Relaxed crystal structures

RbBaZn[B(OH)4]F4 (I-4), relaxed in r2SCAN:
{"group": "I-4", "cell": {"a": 7.841, "c": 6.876}, "sites": [["Rb", "2a", 0, 0, 0], ["Zn", "2b", 0, 0, 0.5], ["Ba", "2c", 0, 0.5, 0.25], ["B", "2d", 0, 0.5, 0.75], ["F", "8g", 0.0773, 0.1819, 0.3394], ["O", "8g", 0.0689, 0.3627, 0.8757], ["H", "8g", 0.1896, 0.3488, 0.8504]]}

CsBaZn[B(OH)4]F4 (I-4), relaxed in r2SCAN:
{"group": "I-4", "cell": {"a": 7.948, "c": 6.974}, "sites": [["Cs", "2a", 0, 0, 0], ["Zn", "2b", 0, 0, 0.5], ["Ba", "2c", 0, 0.5, 0.25], ["B", "2d", 0, 0.5, 0.75], ["F", "8g", 0.0782, 0.1866, 0.3526], ["O", "8g", 0.0712, 0.3676, 0.8753], ["H", "8g", 0.1902, 0.3535, 0.8508]]}

MgZnBe6O8 (I-4m2), relaxed in r2SCAN:
{"group": "I-4m2", "cell": {"a": 5.694, "c": 15.643}, "sites": [["Zn", "2a", 0, 0, 0], ["Zn", "2c", 0, 0.5, 0.25], ["Mg", "2b", 0, 0, 0.5], ["Mg", "2d", 0, 0.5, 0.75], ["Be", "4e", 0, 0, 0.251], ["Be", "4f", 0, 0.5, 0.0006], ["Be", "16j", 0.2495, 0.2514, 0.125], ["O", "8i", 0.2792, 0, 0.0685], ["O", "8i", 0.2772, 0, 0.5679], ["O", "8i", 0.2207, 0, 0.8183], ["O", "8i", 0.2228, 0, 0.3181]]}

LiZnBe5BO8 (P-42m), relaxed in r2SCAN:
{"group": "P-42m", "cell": {"a": 3.988, "c": 7.461}, "sites": [["Zn", "1a", 0, 0, 0], ["Li", "1b", 0.5, 0.5, 0.5], ["B", "1c", 0, 0, 0.5], ["Be", "1d", 0.5, 0.5, 0], ["Be", "4m", 0, 0.5, 0.2642], ["O", "4n", 0.2808, 0.2808, 0.1449], ["O", "4n", 0.2124, 0.2124, 0.6188]]}

Li2ZnBe3B2O8 (P-4), relaxed in r2SCAN:
{"group": "P-4", "cell": {"a": 4.099, "c": 7.171}, "sites": [["Zn", "1a", 0, 0, 0], ["Be", "1b", 0, 0, 0.5], ["Be", "1c", 0.5, 0.5, 0], ["Be", "1d", 0.5, 0.5, 0.5], ["B", "2g", 0, 0.5, 0.2624], ["Li", "2g", 0, 0.5, 0.7343], ["O", "4h", 0.233, 0.3205, 0.141], ["O", "4h", 0.7983, 0.2869, 0.3847]]}

Li2ZnBe3B2O8 (P-4), relaxed in r2SCAN:
{"group": "P-4", "cell": {"a": 3.998, "c": 7.507}, "sites": [["Zn", "1a", 0, 0, 0], ["B", "1b", 0, 0, 0.5], ["B", "1c", 0.5, 0.5, 0], ["Be", "1d", 0.5, 0.5, 0.5], ["Be", "2g", 0, 0.5, 0.2573], ["Li", "2g", 0, 0.5, 0.7438], ["O", "4h", 0.2695, 0.3213, 0.123], ["O", "4h", 0.7977, 0.2474, 0.3923]]}

Li3Zn2Be8B3O16 (P-4), relaxed in r2SCAN:
{"group": "P-4", "cell": {"a": 4.028, "c": 14.74}, "sites": [["Li", "1a", 0, 0, 0], ["B", "1c", 0.5, 0.5, 0], ["Be", "2g", 0, 0.5, 0.1308], ["Zn", "2g", 0, 0.5, 0.8721], ["B", "2e", 0, 0, 0.2599], ["Li", "2f", 0.5, 0.5, 0.2577], ["Be", "2g", 0, 0.5, 0.3778], ["Be", "2g", 0, 0.5, 0.6211], ["Be", "1b", 0, 0, 0.5], ["Be", "1d", 0.5, 0.5, 0.5], ["O", "4h", 0.2602, 0.3262, 0.0598], ["O", "4h", 0.8188, 0.2329, 0.1997], ["O", "4h", 0.2215, 0.2088, 0.3191], ["O", "4h", 0.7452, 0.2581, 0.4392]]}

Li3Zn2Be8B3O16 (Pc), relaxed in r2SCAN:
{"group": "Pn", "cell": {"a": 5.67, "b": 18.949, "c": 4.483, "beta": 89.95}, "sites": [["Li", "2a", 0.4859, 0.0386, 0.5009], ["B", "2a", -0.0106, 0.0475, 0.5135], ["Zn", "2a", 0.2505, 0.0865, 0.0049], ["Be", "2a", 0.7376, 0.0806, 0.0132], ["Zn", "2a", 0.7435, 0.1714, 0.5078], ["Be", "2a", 0.2365, 0.1786, 0.5128], ["Li", "2a", -0.0087, 0.2174, 0.0018], ["B", "2a", 0.4863, 0.2136, 0.0164], ["Li", "2a", 0.5, 0.2978, 0.5], ["B", "2a", 0.0068, 0.3036, 0.5086], ["Be", "2a", 0.2471, 0.338, 0.0086], ["Be", "2a", 0.7614, 0.3378, 0.0084], ["Be", "2a", 0.2481, 0.4204, 0.5097], ["Be", "2a", 0.7601, 0.4196, 0.5099], ["Be", "2a", 0.0042, 0.4605, 0.0107], ["Be", "2a", 0.504, 0.4581, 0.0088], ["O", "2a", 0.5214, 0.0278, 0.9224], ["O", "2a", 0.9617, 0.0524, 0.8377], ["O", "2a", 0.1979, 0.092, 0.4327], ["O", "2a", 0.7781, 0.0752, 0.3678], ["O", "2a", 0.6973, 0.1688, 0.9357], ["O", "2a", 0.2811, 0.1832, 0.8673], ["O", "2a", 0.0142, 0.2284, 0.4214], ["O", "2a", 0.4599, 0.2074, 0.3393], ["O", "2a", 0.509, 0.2915, 0.935], ["O", "2a", 0.0041, 0.308, 0.8438], ["O", "2a", 0.2166, 0.3403, 0.3811], ["O", "2a", 0.7921, 0.3384, 0.3822], ["O", "2a", 0.2569, 0.4202, 0.8863], ["O", "2a", 0.7514, 0.4202, 0.8867], ["O", "2a", 0.0035, 0.4613, 0.3873], ["O", "2a", 0.5044, 0.4564, 0.3863]]}
